Relaxed structures: Im-3m Nb(110) on Im-3 IrSb3(110)

8 cells of Nb(110) on 1 of IrSb3(110), with [1-1-2] along [1-1-1]; the film is strained by −0.3% and −0.3% in the plane and +0.5% along its normal. The learned potential PET-MAD placed the film on the substrate, for up to three pairs of terminations. DFT then relaxed up to 6 Å on each side of the interface, with the rest of the substrate held and the rest of the film rigid, and the same atoms of each slab alone.

The interface (16 Ir, 40 Nb and 48 Sb atoms), relaxed in r2SCAN+rVV10:
104
Lattice="8.0458 0 0 -2.682 7.5857 0 0 0 50.4" pbc="T T F"
Ir 3.998 0.118 7.109
Sb 2.631 2.128 7.732
Sb 4.612 4.264 7.796
Sb 0.064 5.656 7.89
Sb 5.437 0.147 9.127
Sb 6.89 2.585 9.088
Sb -1.616 6.848 9.939
Ir 1.307 1.918 10.02
Ir 4.064 5.663 10.039
Sb 1.706 4.518 10.066
Sb 3.611 1.348 11.124
Sb 5.259 3.674 11.197
Sb 0.048 5.654 12.096
Sb 0.039 1.798 12.343
Sb 3.682 6.95 12.343
Ir 4.023 0 13.349
Ir -1.341 3.793 13.349
Sb 1.682 0.636 14.355
Sb 5.325 5.788 14.355
Sb 5.325 1.924 14.574
Sb 0.039 3.919 15.58
Sb 1.682 6.243 15.58
Ir 1.341 1.896 16.634
Sb 3.682 3.086 16.586
Ir 4.023 5.689 16.634
Sb 7.046 0.707 16.681
Sb -1.682 5.136 17.687
Sb -0.039 7.46 17.687
Sb 5.403 1.869 18.694
Sb 1 3.157 18.912
Sb 2.721 5.591 18.912
Ir 4.023 0 19.918
Ir -1.341 3.793 19.918
Sb 2.643 1.995 20.925
Sb 4.364 4.429 20.925
Sb -0.039 5.717 21.143
Sb 5.403 0.126 22.149
Sb 7.046 2.45 22.149
Ir 1.341 1.896 23.203
Ir 4.023 5.689 23.203
Sb -1.682 6.879 23.156
Sb 1.682 4.5 23.251
Sb 3.682 1.343 24.257
Sb 5.325 3.667 24.257
Sb 0.039 5.662 25.263
Sb 0.039 1.798 25.482
Sb 3.682 6.95 25.482
Ir 4.023 0 26.488
Ir -1.341 3.793 26.488
Sb 1.671 0.61 27.484
Sb 5.331 5.79 27.507
Sb 5.362 1.899 27.677
Sb 0 3.941 28.753
Sb 1.611 6.282 28.756
Sb 3.616 3.164 29.45
Ir 1.328 1.896 29.71
Ir 3.977 5.724 29.739
Sb 7.084 0.708 29.837
Sb -0.23 7.405 31.019
Sb 6.222 4.985 31.1
Sb 4.823 1.917 31.885
Ir -0.62 2.307 31.947
Sb 1.833 3.187 31.946
Sb 2.709 6.071 32.028
Nb 0.914 7.484 33.792
Nb -1.73 6.453 33.91
Nb 6.23 3.685 33.954
Nb 6.348 0.754 34.115
Nb 0.87 1.639 34.109
Nb 0.809 4.631 34.053
Nb 3.538 2.741 34.161
Nb 3.705 5.498 34.427
Nb 2.254 0.771 36.347
Nb -0.439 5.557 36.299
Nb 4.927 1.735 36.363
Nb -0.46 2.722 36.362
Nb 2.212 3.651 36.414
Nb 2.214 6.525 36.413
Nb 4.963 7.467 36.427
Nb 4.978 4.573 36.472
Nb 6.258 0.822 38.715
Nb 0.894 1.77 38.715
Nb 3.576 2.719 38.715
Nb 6.258 3.667 38.715
Nb 0.894 4.615 38.715
Nb 3.576 5.563 38.715
Nb -1.788 6.511 38.715
Nb 0.894 7.459 38.715
Nb 2.235 0.825 41.068
Nb 4.917 1.774 41.068
Nb -0.447 2.722 41.068
Nb 2.235 3.67 41.068
Nb 4.917 4.618 41.068
Nb -0.447 5.567 41.068
Nb 2.235 6.515 41.068
Nb 4.917 7.463 41.068
Nb 6.257 0.829 43.302
Nb 0.893 1.777 43.302
Nb 3.575 2.725 43.302
Nb 6.257 3.674 43.302
Nb 0.893 4.622 43.302
Nb 3.575 5.57 43.302
Nb -1.789 6.518 43.302
Nb 0.893 7.466 43.302

The slab of Im-3 IrSb3(110) alone (16 Ir and 48 Sb atoms), relaxed in r2SCAN+rVV10:
64
Lattice="8.0458 0 0 -2.682 7.5857 0 0 0 38.4" pbc="T T F"
Ir 3.998 0.118 6.62
Sb 2.631 2.128 7.243
Sb 4.612 4.264 7.307
Sb 0.064 5.656 7.401
Sb 5.437 0.147 8.638
Sb 6.89 2.585 8.599
Sb -1.616 6.848 9.45
Ir 1.307 1.918 9.531
Sb 1.706 4.518 9.578
Ir 4.064 5.663 9.55
Sb 3.611 1.348 10.635
Sb 5.259 3.674 10.708
Sb 0.048 5.654 11.607
Sb 0.039 1.798 11.854
Sb 3.682 6.95 11.854
Ir 4.023 0 12.86
Ir -1.341 3.793 12.86
Sb 1.682 0.636 13.866
Sb 5.325 5.788 13.866
Sb 5.325 1.924 14.085
Sb 0.039 3.919 15.091
Sb 1.682 6.243 15.091
Ir 1.341 1.896 16.145
Sb 3.682 3.086 16.097
Ir 4.023 5.689 16.145
Sb 7.046 0.707 16.192
Sb -1.682 5.136 17.198
Sb -0.039 7.46 17.198
Sb 5.403 1.869 18.205
Sb 1 3.157 18.423
Sb 2.721 5.591 18.423
Ir 4.023 0 19.429
Ir -1.341 3.793 19.429
Sb 2.643 1.995 20.436
Sb 4.364 4.429 20.436
Sb -0.039 5.717 20.654
Sb 5.403 0.126 21.66
Sb 7.046 2.45 21.66
Ir 1.341 1.896 22.714
Ir 4.023 5.689 22.714
Sb -1.682 6.879 22.667
Sb 1.682 4.5 22.762
Sb 3.682 1.343 23.768
Sb 5.325 3.667 23.768
Sb 0.039 5.662 24.774
Sb 0.039 1.798 24.992
Sb 3.682 6.95 24.992
Ir 4.023 0 25.999
Ir -1.341 3.793 25.999
Sb 1.686 0.627 27.011
Sb 5.349 5.801 27.074
Sb 5.301 1.947 27.224
Sb 0.105 3.852 28.188
Sb 1.663 6.225 28.199
Sb 7.023 0.778 29.318
Ir 1.416 1.878 29.274
Sb 3.685 3.178 29.282
Ir 3.949 5.789 29.353
Sb 0.103 7.394 30.339
Ir -0.852 3.111 30.536
Sb 6.117 5.38 30.749
Sb 5.037 1.998 31.52
Sb 2.452 5.937 31.561
Sb 1.415 3.156 31.686

The strained slab of Im-3m Nb(110) alone (40 Nb atoms), relaxed in r2SCAN+rVV10:
40
Lattice="8.0458 0 0 -2.682 7.5857 0 0 0 22.4" pbc="T T F"
Nb 6.261 0.783 6.599
Nb 0.897 1.731 6.599
Nb 3.579 2.679 6.599
Nb 6.261 3.627 6.599
Nb 0.897 4.576 6.599
Nb 3.578 5.524 6.599
Nb -1.785 6.472 6.599
Nb 0.897 7.42 6.599
Nb 2.239 0.782 8.859
Nb 4.921 1.73 8.859
Nb -0.443 2.678 8.859
Nb 2.239 3.627 8.859
Nb 4.921 4.575 8.859
Nb -0.443 5.523 8.859
Nb 2.239 6.471 8.859
Nb 4.921 7.419 8.859
Nb 6.263 0.781 11.198
Nb 0.899 1.73 11.198
Nb 3.581 2.678 11.198
Nb 6.263 3.626 11.198
Nb 0.899 4.574 11.198
Nb 3.581 5.523 11.198
Nb -1.783 6.471 11.198
Nb 0.899 7.419 11.198
Nb 2.241 0.785 13.551
Nb 4.923 1.733 13.551
Nb -0.441 2.681 13.551
Nb 2.24 3.63 13.551
Nb 4.923 4.578 13.551
Nb -0.441 5.526 13.551
Nb 2.241 6.474 13.551
Nb 4.923 7.422 13.551
Nb 6.263 0.788 15.785
Nb 0.899 1.736 15.785
Nb 3.581 2.685 15.785
Nb 6.263 3.633 15.785
Nb 0.899 4.581 15.785
Nb 3.581 5.529 15.785
Nb -1.783 6.478 15.785
Nb 0.899 7.426 15.785
